Relaxed structures from a DFT study of P on N's site at the threading edge (a-type) dislocation in GaN (P63mc)

They can include metastable forms and reference structures, such as a clean host or a free molecule. Learned potentials proposed many of the starting structures, and made any amorphous part.

The host after the guest has left (340 Ga and 340 N atoms), relaxed in r2SCAN:
680
Lattice="27.1054 0 -0.0001 1.511 27.6512 -0.0001 0 0 10.3674" pbc="T T T"
Ga 19.52 1.543 0
Ga 16.19 1.604 0.001
Ga 22.858 1.595 0.001
Ga 12.82 1.766 0.002
Ga 26.248 1.752 0.002
Ga 2.557 1.937 0.002
Ga 9.426 1.948 0.002
Ga 5.995 2.125 -0.001
Ga 17.882 4.285 0
Ga 21.161 4.273 0
Ga 4.122 4.735 0.003
Ga 7.867 4.754 0.004
Ga 19.522 7.008 0.002
Ga 22.718 7.029 0.001
Ga 16.335 7.071 0.001
Ga 10.044 7.4 -0.001
Ga 17.975 9.805 0.006
Ga 21.074 9.769 0.005
Ga 24.165 9.845 0.004
Ga 14.913 9.943 0.005
Ga 27.196 10.038 0.003
Ga 11.897 10.129 0.004
Ga 19.521 12.545 0.009
Ga 22.58 12.563 0.004
Ga 16.501 12.697 0.006
Ga 25.593 12.755 0.001
Ga 13.504 12.896 0.005
Ga 1.446 13.053 0
Ga 10.529 13.122 0.004
Ga 4.454 13.263 0.001
Ga 7.516 13.284 0.002
Ga 18.068 15.44 -0.001
Ga 15.084 15.668 0.009
Ga 26.988 15.764 -0.001
Ga 12.083 15.862 0.006
Ga 2.9 15.971 0.003
Ga 9.049 16.012 0.005
Ga 5.972 16.053 0.004
Ga 16.752 18.426 0.007
Ga 25.352 18.476 0.003
Ga 13.708 18.604 0.006
Ga 1.286 18.683 0.004
Ga 10.626 18.745 0.006
Ga 4.386 18.794 0.005
Ga 7.511 18.814 0.005
N 20.566 19.94 0.039
Ga 18.958 21.079 0.026
Ga 12.334 21.449 0.001
Ga 2.675 21.493 0.001
Ga 9.117 21.543 0.003
Ga 5.9 21.56 0.002
Ga 21.044 23.679 0.004
Ga 24.558 23.915 0.006
Ga 14.137 24.078 0.001
Ga 27.962 24.107 0.002
Ga 4.204 24.248 0.002
Ga 10.804 24.23 0.002
Ga 7.507 24.289 0.002
Ga 19.347 26.478 0.001
Ga 22.72 26.483 0
Ga 15.939 26.655 0.003
Ga 26.144 26.664 0.003
Ga 2.448 26.847 0.002
Ga 12.55 26.841 0.002
Ga 5.837 26.998 0.001
Ga 9.174 26.996 0.001
Ga 19.712 18.159 0.09
N 21.077 9.771 1.949
N 24.17 9.85 1.947
N 27.211 10.048 1.945
N 11.879 10.142 1.949
N 3.035 10.374 1.926
N 8.943 10.416 1.927
N 5.988 10.649 1.903
N 19.524 12.549 1.944
N 22.575 12.568 1.938
N 16.502 12.697 1.947
N 25.582 12.768 1.94
N 1.435 13.065 1.939
N 10.533 13.134 1.942
N 4.438 13.291 1.932
N 7.527 13.312 1.933
N 21.036 15.263 1.92
N 18.047 15.411 1.93
N 24.021 15.461 1.929
N 26.972 15.782 1.94
N 12.087 15.879 1.947
N 2.886 15.989 1.941
N 9.057 16.03 1.944
N 5.97 16.067 1.942
N 22.463 18.065 1.851
N 16.691 18.429 1.943
N 25.352 18.499 1.945
N 13.679 18.623 1.948
N 1.287 18.696 1.945
N 4.385 18.801 1.948
N 7.509 18.821 1.949
N 10.619 18.758 1.949
N 23.427 21.167 1.89
N 15.469 21.313 1.927
N 26.6 21.353 1.938
N 19.52 1.52 1.966
N 16.193 1.579 1.967
N 22.855 1.565 1.967
N 12.817 1.744 1.966
N 26.25 1.723 1.966
N 2.561 1.913 1.969
N 9.42 1.928 1.969
N 5.995 2.092 1.976
N 17.882 4.27 1.962
N 21.163 4.256 1.962
N 24.47 4.328 1.963
N 14.588 4.366 1.964
N 0.729 4.492 1.965
N 11.243 4.534 1.967
N 4.168 4.708 1.974
N 7.818 4.728 1.975
N 19.524 7.002 1.957
N 22.732 7.023 1.957
N 16.323 7.068 1.958
N 25.954 7.138 1.957
N 13.122 7.208 1.959
N 2.092 7.357 1.954
N 9.893 7.411 1.956
N 5.211 7.795 1.954
N 6.78 7.806 1.954
N 17.977 9.808 1.951
N 14.906 9.949 1.951
N 13.509 12.913 1.95
N 15.083 15.683 1.953
N 19.585 18.087 2.024
N 18.672 21.095 1.992
N 2.694 21.49 1.951
N 9.108 21.542 1.954
N 12.299 21.454 1.951
N 5.903 21.556 1.954
N 21.032 23.615 1.987
N 17.502 23.865 1.961
N 24.565 23.884 1.971
N 14.122 24.067 1.962
N 27.971 24.087 1.961
N 4.206 24.23 1.962
N 10.799 24.218 1.962
N 7.506 24.275 1.962
N 19.35 26.445 1.973
N 22.714 26.446 1.972
N 15.936 26.631 1.966
N 26.144 26.631 1.967
N 2.448 26.818 1.965
N 12.548 26.819 1.965
N 5.833 26.974 1.968
N 9.177 26.974 1.968
Ga 17.85 0.66 2.593
Ga 21.191 0.659 2.593
Ga 14.47 0.822 2.594
Ga 24.585 0.819 2.594
Ga 0.89 1.003 2.596
Ga 11.082 1.007 2.595
Ga 4.309 1.176 2.593
Ga 7.679 1.178 2.593
Ga 16.218 3.43 2.594
Ga 19.52 3.37 2.594
Ga 22.829 3.414 2.594
Ga 12.881 3.586 2.594
Ga 26.184 3.561 2.594
Ga 2.483 3.752 2.599
Ga 9.498 3.771 2.599
Ga 5.995 3.97 2.599
Ga 17.908 6.114 2.596
Ga 21.134 6.098 2.595
Ga 14.686 6.211 2.595
Ga 24.372 6.169 2.594
Ga 0.528 6.328 2.593
Ga 11.45 6.375 2.594
Ga 3.818 6.531 2.594
Ga 8.175 6.553 2.596
Ga 19.519 8.84 2.598
Ga 16.401 8.909 2.6
Ga 22.65 8.86 2.598
Ga 25.758 8.973 2.598
Ga 13.323 9.052 2.599
Ga 1.701 9.182 2.599
Ga 10.292 9.244 2.6
Ga 4.611 9.552 2.592
Ga 7.378 9.569 2.592
Ga 17.976 11.638 2.601
Ga 21.057 11.597 2.598
Ga 24.134 11.68 2.597
Ga 14.943 11.791 2.599
Ga 27.154 11.89 2.594
Ga 11.946 11.994 2.597
Ga 3.008 12.195 2.594
Ga 8.973 12.238 2.595
Ga 5.988 12.404 2.594
Ga 19.506 14.36 2.601
Ga 22.579 14.378 2.594
Ga 16.493 14.526 2.599
Ga 25.588 14.597 2.593
Ga 13.521 14.762 2.598
Ga 1.439 14.896 2.593
Ga 10.528 14.966 2.596
Ga 4.447 15.096 2.596
Ga 7.507 15.116 2.597
Ga 21.046 17.03 2.599
Ga 18.019 17.207 2.606
Ga 24.022 17.265 2.601
Ga 15.118 17.53 2.603
Ga 26.941 17.618 2.595
Ga 12.108 17.717 2.596
Ga 2.865 17.811 2.596
Ga 5.953 17.888 2.595
Ga 9.049 17.853 2.596
Ga 22.39 19.782 2.582
Ga 16.926 20.26 2.568
Ga 25.131 20.326 2.608
Ga 1.14 20.522 2.589
Ga 13.834 20.457 2.586
Ga 4.318 20.629 2.591
Ga 10.679 20.589 2.591
Ga 7.503 20.65 2.592
Ga 19.146 22.91 2.598
Ga 22.909 22.921 2.605
Ga 15.741 23.123 2.589
Ga 26.338 23.165 2.591
Ga 2.575 23.317 2.591
Ga 12.419 23.284 2.59
Ga 5.868 23.388 2.592
Ga 9.139 23.375 2.591
Ga 21.031 25.525 2.593
Ga 17.593 25.707 2.587
Ga 24.476 25.721 2.593
Ga 14.196 25.9 2.592
Ga 27.894 25.917 2.593
Ga 4.172 26.068 2.592
Ga 7.505 26.117 2.592
Ga 10.831 26.058 2.592
Ga 19.751 19.797 2.852
N 22.382 19.797 4.381
N 17.913 6.119 4.549
N 21.127 6.105 4.548
N 14.711 6.211 4.548
N 24.347 6.175 4.547
N 0.447 6.32 4.543
N 11.533 6.362 4.544
N 3.562 6.489 4.523
N 8.437 6.511 4.524
N 19.516 8.834 4.543
N 16.403 8.898 4.543
N 22.643 8.855 4.541
N 13.338 9.033 4.541
N 25.742 8.962 4.538
N 1.664 9.161 4.534
N 10.332 9.22 4.536
N 4.539 9.536 4.504
N 7.453 9.553 4.505
N 17.966 11.622 4.54
N 21.056 11.587 4.537
N 24.141 11.665 4.535
N 14.928 11.765 4.54
N 27.163 11.87 4.534
N 11.939 11.971 4.54
N 3.005 12.188 4.525
N 8.977 12.23 4.527
N 5.989 12.367 4.514
N 19.494 14.344 4.536
N 22.588 14.361 4.525
N 16.462 14.488 4.537
N 25.604 14.576 4.529
N 13.503 14.737 4.541
N 1.45 14.882 4.532
N 10.516 14.951 4.537
N 4.455 15.077 4.53
N 7.498 15.098 4.531
N 21.045 17.014 4.504
N 17.96 17.152 4.518
N 24.021 17.246 4.524
N 15.098 17.507 4.545
N 26.944 17.602 4.533
N 12.092 17.7 4.542
N 2.869 17.8 4.537
N 9.038 17.841 4.54
N 5.951 17.879 4.538
N 16.83 20.259 4.507
N 1.148 20.523 4.544
N 13.793 20.453 4.544
N 4.318 20.632 4.545
N 10.662 20.587 4.546
N 7.497 20.652 4.546
N 17.847 0.685 4.561
N 21.193 0.682 4.561
N 14.466 0.856 4.557
N 24.586 0.851 4.557
N 0.89 1.036 4.559
N 11.08 1.036 4.559
N 4.314 1.211 4.564
N 7.673 1.211 4.564
N 16.219 3.447 4.555
N 19.519 3.386 4.555
N 22.826 3.433 4.555
N 12.888 3.604 4.555
N 26.176 3.583 4.555
N 2.47 3.768 4.562
N 9.511 3.784 4.563
N 5.995 4.031 4.575
N 25.134 20.335 4.552
N 22.898 22.947 4.572
N 19.13 22.955 4.554
N 15.736 23.147 4.561
N 26.335 23.189 4.557
N 2.573 23.338 4.554
N 12.413 23.302 4.555
N 5.866 23.404 4.553
N 9.135 23.391 4.553
N 21.027 25.547 4.57
N 17.585 25.757 4.555
N 24.476 25.757 4.559
N 14.192 25.934 4.556
N 27.894 25.953 4.557
N 4.175 26.099 4.558
N 7.504 26.141 4.557
N 10.825 26.087 4.558
N 19.622 19.794 4.723
Ga 4.885 7.713 5.088
Ga 7.11 7.729 5.09
Ga 18.434 21.195 5.107
Ga 19.52 1.542 5.184
Ga 16.189 1.605 5.184
Ga 22.857 1.593 5.184
Ga 12.816 1.772 5.185
Ga 26.248 1.753 5.185
Ga 2.557 1.939 5.186
Ga 9.423 1.951 5.186
Ga 5.995 2.126 5.183
Ga 17.883 4.284 5.184
Ga 21.161 4.272 5.184
Ga 24.463 4.347 5.182
Ga 14.593 4.38 5.183
Ga 0.71 4.507 5.18
Ga 11.262 4.545 5.18
Ga 4.122 4.736 5.186
Ga 7.866 4.755 5.187
Ga 19.522 7.006 5.186
Ga 22.718 7.028 5.184
Ga 16.335 7.068 5.185
Ga 25.909 7.139 5.182
Ga 13.166 7.204 5.183
Ga 1.946 7.348 5.182
Ga 10.043 7.4 5.183
Ga 17.974 9.798 5.191
Ga 21.074 9.765 5.19
Ga 24.165 9.843 5.188
Ga 14.907 9.932 5.19
Ga 27.196 10.037 5.187
Ga 11.895 10.126 5.188
Ga 3.013 10.372 5.181
Ga 8.968 10.413 5.182
Ga 5.99 10.572 5.17
Ga 19.518 12.535 5.193
Ga 22.58 12.556 5.19
Ga 16.484 12.669 5.194
Ga 25.594 12.751 5.186
Ga 13.497 12.89 5.188
Ga 1.445 13.053 5.184
Ga 10.525 13.12 5.187
Ga 4.452 13.262 5.184
Ga 7.514 13.283 5.186
Ga 21.041 15.248 5.198
Ga 18.012 15.368 5.213
Ga 24.034 15.444 5.186
Ga 15.064 15.657 5.188
Ga 26.985 15.763 5.183
Ga 12.071 15.859 5.19
Ga 2.899 15.97 5.187
Ga 9.043 16.011 5.189
Ga 5.969 16.052 5.187
Ga 19.538 17.948 5.151
Ga 22.439 18.117 5.19
Ga 16.678 18.418 5.193
Ga 25.348 18.482 5.171
Ga 13.664 18.607 5.191
Ga 1.287 18.684 5.187
Ga 10.606 18.746 5.19
Ga 4.384 18.794 5.188
Ga 7.503 18.814 5.189
Ga 23.389 21.127 5.182
Ga 15.408 21.314 5.202
Ga 26.612 21.359 5.195
Ga 2.697 21.497 5.187
Ga 9.098 21.547 5.188
Ga 12.274 21.459 5.19
Ga 5.9 21.562 5.187
Ga 21.025 23.659 5.197
Ga 17.484 23.931 5.197
Ga 24.568 23.918 5.187
Ga 14.112 24.098 5.186
Ga 27.971 24.118 5.187
Ga 10.793 24.239 5.186
Ga 4.207 24.253 5.186
Ga 7.504 24.293 5.186
Ga 19.342 26.479 5.184
Ga 22.718 26.476 5.184
Ga 15.927 26.672 5.187
Ga 26.146 26.666 5.187
Ga 12.543 26.849 5.187
Ga 2.45 26.851 5.187
Ga 5.837 27.001 5.185
Ga 9.171 27 5.185
Ga 19.991 19.985 6.836
N 19.521 1.522 7.15
N 26.25 1.724 7.15
N 17.882 4.272 7.146
N 21.163 4.257 7.146
N 24.47 4.329 7.147
N 14.588 4.367 7.148
N 0.729 4.493 7.149
N 19.524 7.004 7.141
N 22.732 7.025 7.14
N 16.324 7.069 7.142
N 25.953 7.139 7.141
N 13.122 7.209 7.143
N 2.092 7.357 7.138
N 9.893 7.412 7.14
N 5.212 7.795 7.137
N 6.781 7.806 7.139
N 17.978 9.812 7.136
N 21.077 9.775 7.133
N 24.17 9.853 7.132
N 14.907 9.951 7.137
N 27.211 10.048 7.129
N 11.879 10.143 7.133
N 3.035 10.373 7.11
N 8.943 10.416 7.111
N 5.988 10.649 7.087
N 19.526 12.559 7.127
N 22.574 12.577 7.125
N 16.504 12.704 7.135
N 25.583 12.77 7.125
N 13.51 12.914 7.134
N 1.436 13.064 7.122
N 10.533 13.133 7.126
N 4.438 13.291 7.116
N 7.527 13.312 7.117
N 21.04 15.293 7.116
N 18.047 15.439 7.146
N 24.024 15.466 7.116
N 15.083 15.684 7.133
N 26.977 15.78 7.125
N 12.086 15.878 7.132
N 2.889 15.988 7.125
N 9.058 16.029 7.128
N 5.971 16.067 7.126
N 19.582 18.084 7.058
N 22.477 18.146 7.116
N 16.697 18.446 7.137
N 25.373 18.495 7.111
N 13.68 18.621 7.134
N 1.294 18.696 7.128
N 4.388 18.802 7.131
N 7.511 18.821 7.133
N 10.619 18.757 7.134
N 23.449 21.144 7.141
N 18.532 21.183 7.06
N 26.606 21.349 7.145
N 2.696 21.489 7.139
N 9.108 21.542 7.141
N 12.299 21.452 7.143
N 5.904 21.555 7.14
N 14.119 24.069 7.146
N 27.972 24.088 7.147
N 4.207 24.23 7.146
N 10.799 24.218 7.147
N 7.507 24.275 7.146
N 2.449 26.819 7.149
N 16.193 1.581 7.151
N 22.855 1.566 7.15
N 12.816 1.747 7.151
N 2.561 1.913 7.153
N 9.42 1.929 7.153
N 5.995 2.092 7.16
N 11.243 4.535 7.151
N 4.168 4.708 7.158
N 7.818 4.728 7.159
N 15.472 21.298 7.156
N 21.028 23.616 7.167
N 17.495 23.891 7.16
N 24.574 23.893 7.15
N 22.714 26.446 7.156
N 19.349 26.45 7.155
N 15.933 26.638 7.152
N 26.145 26.633 7.151
N 12.547 26.82 7.15
N 5.833 26.974 7.152
N 9.177 26.974 7.152
Ga 22.067 19.959 7.744
Ga 17.85 0.663 7.776
Ga 21.191 0.659 7.776
Ga 14.469 0.826 7.779
Ga 24.586 0.82 7.778
Ga 0.89 1.004 7.78
Ga 11.082 1.008 7.78
Ga 4.309 1.176 7.777
Ga 7.679 1.178 7.777
Ga 16.218 3.431 7.778
Ga 19.52 3.371 7.778
Ga 22.829 3.414 7.777
Ga 12.881 3.587 7.779
Ga 26.184 3.562 7.778
Ga 2.483 3.752 7.783
Ga 9.498 3.771 7.783
Ga 5.995 3.97 7.783
Ga 17.909 6.116 7.78
Ga 21.134 6.1 7.779
Ga 14.687 6.212 7.779
Ga 24.372 6.17 7.778
Ga 0.528 6.329 7.777
Ga 11.45 6.376 7.778
Ga 3.819 6.531 7.778
Ga 8.175 6.554 7.78
Ga 19.519 8.843 7.783
Ga 16.402 8.912 7.784
Ga 22.649 8.863 7.782
Ga 25.757 8.975 7.782
Ga 13.324 9.054 7.784
Ga 1.701 9.182 7.782
Ga 10.292 9.245 7.783
Ga 4.611 9.551 7.776
Ga 7.378 9.569 7.776
Ga 17.979 11.645 7.785
Ga 21.057 11.604 7.782
Ga 24.132 11.685 7.78
Ga 14.945 11.796 7.785
Ga 27.154 11.89 7.778
Ga 11.947 11.995 7.78
Ga 3.008 12.194 7.777
Ga 8.974 12.238 7.779
Ga 5.989 12.404 7.778
Ga 19.513 14.377 7.783
Ga 22.577 14.395 7.777
Ga 16.497 14.541 7.788
Ga 25.586 14.602 7.775
Ga 13.524 14.764 7.78
Ga 1.441 14.895 7.776
Ga 10.529 14.966 7.78
Ga 4.449 15.095 7.78
Ga 7.508 15.116 7.78
Ga 21.027 17.099 7.763
Ga 18.077 17.278 7.8
Ga 24.019 17.292 7.75
Ga 15.132 17.534 7.778
Ga 26.943 17.619 7.772
Ga 12.112 17.716 7.78
Ga 2.868 17.811 7.778
Ga 5.955 17.887 7.779
Ga 9.051 17.853 7.78
Ga 17 20.265 7.797
Ga 25.096 20.309 7.76
Ga 1.138 20.519 7.777
Ga 13.842 20.452 7.782
Ga 4.318 20.628 7.777
Ga 7.504 20.65 7.778
Ga 10.681 20.587 7.779
Ga 19.143 22.886 7.771
Ga 22.924 22.921 7.767
Ga 15.745 23.122 7.769
Ga 26.336 23.161 7.773
Ga 2.574 23.316 7.774
Ga 12.421 23.283 7.775
Ga 5.868 23.388 7.776
Ga 9.14 23.375 7.776
Ga 21.029 25.525 7.772
Ga 17.593 25.718 7.781
Ga 24.477 25.724 7.776
Ga 14.198 25.9 7.778
Ga 27.893 25.916 7.778
Ga 4.172 26.068 7.777
Ga 7.506 26.117 7.777
Ga 10.832 26.058 7.777
N 17.847 0.685 9.745
N 21.195 0.687 9.744
N 14.471 0.846 9.743
N 24.586 0.85 9.741
N 0.889 1.033 9.743
N 11.084 1.03 9.744
N 4.314 1.209 9.748
N 7.675 1.208 9.748
N 16.218 3.446 9.739
N 19.519 3.387 9.739
N 22.827 3.435 9.738
N 12.89 3.6 9.74
N 26.176 3.583 9.739
N 2.47 3.767 9.746
N 9.513 3.781 9.747
N 17.913 6.12 9.733
N 21.127 6.106 9.732
N 14.711 6.212 9.732
N 24.347 6.176 9.73
N 0.447 6.321 9.727
N 11.535 6.363 9.728
N 3.562 6.489 9.707
N 8.439 6.51 9.708
N 19.516 8.838 9.727
N 16.405 8.902 9.727
N 22.643 8.857 9.725
N 13.343 9.039 9.726
N 25.741 8.963 9.722
N 1.664 9.162 9.717
N 10.335 9.221 9.72
N 4.54 9.536 9.688
N 7.455 9.553 9.689
N 17.971 11.631 9.724
N 21.057 11.591 9.721
N 24.141 11.669 9.718
N 14.942 11.783 9.726
N 27.162 11.873 9.718
N 11.945 11.976 9.724
N 3.006 12.188 9.709
N 8.981 12.232 9.711
N 5.991 12.368 9.698
N 19.507 14.351 9.713
N 22.591 14.371 9.709
N 16.504 14.536 9.726
N 25.602 14.584 9.713
N 13.522 14.746 9.726
N 1.451 14.883 9.715
N 10.525 14.955 9.721
N 4.457 15.078 9.714
N 7.503 15.1 9.715
N 21.038 17.038 9.685
N 18.145 17.287 9.741
N 24.036 17.268 9.683
N 15.164 17.519 9.725
N 26.941 17.606 9.718
N 12.124 17.706 9.728
N 2.868 17.801 9.721
N 9.052 17.844 9.725
N 5.955 17.881 9.723
N 21.905 19.888 9.74
N 24.999 20.301 9.72
N 13.899 20.448 9.738
N 28.209 20.519 9.733
N 4.307 20.632 9.731
N 10.699 20.587 9.734
N 7.505 20.652 9.732
N 19.217 22.915 9.749
N 22.883 22.957 9.739
N 15.773 23.135 9.736
N 26.315 23.177 9.741
N 2.566 23.334 9.738
N 12.432 23.295 9.739
N 5.867 23.402 9.737
N 9.143 23.387 9.737
N 17.604 25.729 9.748
N 24.474 25.754 9.744
N 14.202 25.921 9.742
N 27.89 25.944 9.741
N 4.174 26.095 9.742
N 7.506 26.137 9.741
N 10.83 26.08 9.743
N 5.996 4.029 9.759
N 17.16 20.264 9.757
N 21.034 25.562 9.751
Ga 4.886 7.713 10.272
Ga 7.112 7.729 10.273
Ga 22.468 18.095 10.309
Ga 23.297 21.136 10.335
Ga 24.463 4.348 10.366
Ga 14.594 4.38 10.366
Ga 0.71 4.507 10.364
Ga 11.264 4.544 10.364
Ga 25.909 7.141 10.365
Ga 13.169 7.207 10.366
Ga 1.946 7.348 10.365
Ga 3.014 10.372 10.365
Ga 8.97 10.414 10.366
Ga 5.991 10.572 10.354
Ga 21.043 15.268 10.363
Ga 24.033 15.453 10.363
Ga 15.577 21.292 10.351
Ga 26.539 21.339 10.356
Ga 17.525 23.877 10.363
